Relaxed structures: Ta2Nb9

In Ta2Nb9, a fraction x of the Ta atoms was replaced by Zr. Every composition used one cell of 11 atoms with 2 of these sites, and the atoms and the lattice relaxed.

Ta2Nb9 (C2/m), relaxed in LDA (SIESTA):
{"group": "C2/m", "cell": {"a": 13.422, "b": 4.611, "c": 7.068, "beta": 119.99}, "sites": [["Nb", "2a", 0, 0, 0], ["Nb", "4i", 0.0448, 0.5, 0.7259], ["Nb", "4i", 0.0909, 0, 0.4545], ["Nb", "4i", 0.1359, 0.5, 0.1801], ["Nb", "4i", 0.1824, 0, 0.907], ["Ta", "4i", 0.2279, 0.5, 0.6351]]}

ZrTaNb9 (Cm), relaxed in PBEsol (GPAW):
{"group": "Cm", "cell": {"a": 13.492, "b": 4.695, "c": 7.1, "beta": 119.4}, "sites": [["Nb", "2a", 0.0011, 0, 0.0015], ["Nb", "2a", 0.0413, 0.5, 0.7265], ["Nb", "2a", 0.0865, 0, 0.4509], ["Nb", "2a", 0.1341, 0.5, 0.1715], ["Nb", "2a", 0.1832, 0, 0.9084], ["Nb", "2a", 0.3195, 0.5, 0.1018], ["Nb", "2a", 0.3685, 0, 0.825], ["Nb", "2a", 0.412, 0.5, 0.5438], ["Nb", "2a", 0.4547, 0, 0.2729], ["Ta", "2a", 0.2711, 0, 0.3621], ["Zr", "2a", 0.228, 0.5, 0.6357]]}

ZrTaNb9 (Cm), relaxed in LDA (SIESTA):
{"group": "Cm", "cell": {"a": 13.461, "b": 4.659, "c": 7.083, "beta": 119.65}, "sites": [["Nb", "2a", 0.001, 0, 0.0016], ["Nb", "2a", 0.0417, 0.5, 0.7267], ["Nb", "2a", 0.0872, 0, 0.4501], ["Nb", "2a", 0.1348, 0.5, 0.1729], ["Nb", "2a", 0.1829, 0, 0.9091], ["Nb", "2a", 0.3191, 0.5, 0.1008], ["Nb", "2a", 0.3677, 0, 0.8238], ["Nb", "2a", 0.4118, 0.5, 0.5443], ["Nb", "2a", 0.4543, 0, 0.2725], ["Ta", "2a", 0.2717, 0, 0.3627], ["Zr", "2a", 0.2278, 0.5, 0.6354]]}

Zr2Nb9 (C2/m), relaxed in PBEsol (GPAW):
{"group": "C2/m", "cell": {"a": 13.286, "b": 4.762, "c": 7.132, "beta": 117.51}, "sites": [["Nb", "2a", 0, 0, 0], ["Nb", "4i", 0.042, 0.5, 0.7273], ["Nb", "4i", 0.0819, 0, 0.4509], ["Nb", "4i", 0.1291, 0.5, 0.1656], ["Nb", "4i", 0.1819, 0, 0.9017], ["Zr", "4i", 0.2291, 0.5, 0.6376]]}

Zr2Nb9 (C2/m), relaxed in LDA (SIESTA):
{"group": "C2/m", "cell": {"a": 13.361, "b": 4.72, "c": 7.104, "beta": 118.3}, "sites": [["Nb", "2a", 0, 0, 0], ["Nb", "4i", 0.0425, 0.5, 0.7279], ["Nb", "4i", 0.0828, 0, 0.4509], ["Nb", "4i", 0.13, 0.5, 0.1663], ["Nb", "4i", 0.1818, 0, 0.9021], ["Zr", "4i", 0.2285, 0.5, 0.6371]]}
